Relaxed structures: P-4m2 InGaP2(112) [zincblende (110)] on Fd-3m Si(110)

1 cell of InGaP2(112) on 2 of Si(110), with [1-10] along [001]; the film is strained by −3.6% and −4.2% in the plane and +2.9% along its normal. The learned potential PET-MAD placed the film on the substrate, for up to three pairs of terminations. DFT then relaxed up to 6 Å on each side of the interface, with the rest of the substrate held and the rest of the film rigid, and the same atoms of each slab alone.

The interface (11 Ga, 4 H, 11 In, 22 P and 48 Si atoms), relaxed in r2SCAN+rVV10:
96
Lattice="0 5.431 0 -7.6806 0 0 0 0 60.48" pbc="T T F"
H -7.673 2.223 7.629
H -3.832 2.223 7.629
H -5.749 4.58 7.629
H -1.909 4.58 7.629
Si -5.753 0.02 8.845
Si -1.913 0.02 8.845
Si -7.672 1.355 8.846
Si -3.832 1.355 8.846
Si -7.675 2.723 10.745
Si -3.835 2.723 10.745
Si -5.754 4.077 10.744
Si -1.914 4.077 10.744
Si -5.758 0.004 12.659
Si -1.918 0.004 12.659
Si -7.677 1.359 12.658
Si -3.836 1.359 12.658
Si -3.84 2.716 14.572
Si 0 2.716 14.572
Si -5.76 4.073 14.572
Si -1.92 4.073 14.572
Si -5.76 0 16.492
Si -1.92 0 16.492
Si -3.84 1.358 16.492
Si 0 1.358 16.492
Si -3.84 2.716 18.412
Si 0 2.716 18.412
Si -5.76 4.073 18.412
Si -1.92 4.073 18.412
Si -5.76 0 20.333
Si -1.92 0 20.333
Si -3.84 1.358 20.333
Si 0 1.358 20.333
Si -3.84 2.716 22.253
Si 0 2.716 22.253
Si -5.76 4.073 22.253
Si -1.92 4.073 22.253
Si -5.76 0 24.173
Si -1.92 0 24.173
Si -3.84 1.358 24.173
Si 0 1.358 24.173
Si -3.844 2.708 26.084
Si -0.003 2.726 26.079
Si -5.76 4.076 26.111
Si -1.928 4.072 26.099
Si -5.779 0.014 28.041
Si -3.843 1.352 27.997
Si -0.011 1.36 27.978
Si -1.914 5.428 28.028
Si -7.676 2.624 29.938
Si -3.855 2.76 29.861
Si -5.808 4.025 29.93
Si -1.886 4.02 29.922
P -1.857 5.223 31.837
Ga -7.644 1.168 31.858
In -3.905 1.225 31.865
P -5.847 5.083 31.941
P -7.637 2.385 33.875
In -1.963 3.835 33.942
Ga -5.787 3.773 33.951
P -3.95 2.362 34.092
P -5.747 5.093 35.915
Ga -3.895 1.056 36.043
In -0.057 1.126 36.034
P -2.045 5.087 36.12
P -3.841 2.375 37.994
In -5.831 3.835 38.097
Ga -1.998 3.782 38.088
P -0.149 2.387 38.191
P -1.946 5.091 40.057
In -3.936 1.119 40.16
Ga -0.103 1.067 40.152
P -5.935 5.102 40.254
P -0.05 2.375 42.12
Ga -5.889 3.782 42.215
In -2.04 3.835 42.224
P -4.04 2.387 42.318
P -5.836 5.091 44.184
Ga -3.994 1.067 44.278
In -0.145 1.119 44.287
P -2.145 5.102 44.381
P -3.941 2.375 46.247
Ga -2.098 3.782 46.342
P -0.249 2.387 46.445
In -5.931 3.835 46.35
P -2.048 5.045 48.343
Ga -0.212 1.037 48.371
In -4.016 1.109 48.384
P -6.023 5.092 48.52
P -0.148 2.389 50.314
P -4.137 2.368 50.547
Ga -5.982 3.781 50.513
In -2.14 3.844 50.602
Ga -4.11 0.653 52.107
In -0.187 0.746 52.155
P -5.905 4.785 52.676
P -2.24 5.028 52.883

The strained slab of P-4m2 InGaP2(112) [zincblende (110)] alone (11 Ga, 11 In and 22 P atoms), relaxed in r2SCAN+rVV10:
44
Lattice="0 5.431 0 -7.6806 0 0 0 0 34.56" pbc="T T F"
P -1.841 5.03 6.601
P -5.888 4.776 6.813
In -3.912 0.736 7.311
Ga -7.666 0.663 7.406
In -1.956 3.852 8.874
P -7.636 2.379 8.961
Ga -5.784 3.794 8.977
P -3.944 2.384 9.164
P -5.744 5.089 10.978
Ga -3.879 1.043 11.116
In -0.075 1.101 11.121
P -2.049 5.04 11.14
P -3.841 2.373 13.055
Ga -1.998 3.781 13.149
In -5.831 3.833 13.158
P -0.149 2.385 13.252
P -1.946 5.089 15.118
In -3.936 1.117 15.221
Ga -0.103 1.065 15.213
P -5.935 5.1 15.316
P -0.051 2.373 17.182
Ga -5.889 3.781 17.276
In -2.041 3.833 17.285
P -4.04 2.385 17.379
P -5.836 5.089 19.245
Ga -3.994 1.065 19.34
In -0.145 1.117 19.348
P -2.145 5.1 19.442
P -3.941 2.373 21.308
In -5.931 3.833 21.412
Ga -2.099 3.781 21.403
P -0.25 2.385 21.506
Ga -0.212 1.035 23.432
In -4.017 1.108 23.445
P -2.048 5.043 23.404
P -6.023 5.09 23.581
P -0.149 2.388 25.375
P -4.137 2.367 25.608
Ga -5.982 3.779 25.574
In -2.141 3.842 25.663
Ga -4.11 0.652 27.168
In -0.187 0.744 27.216
P -5.905 4.783 27.737
P -2.241 5.026 27.944
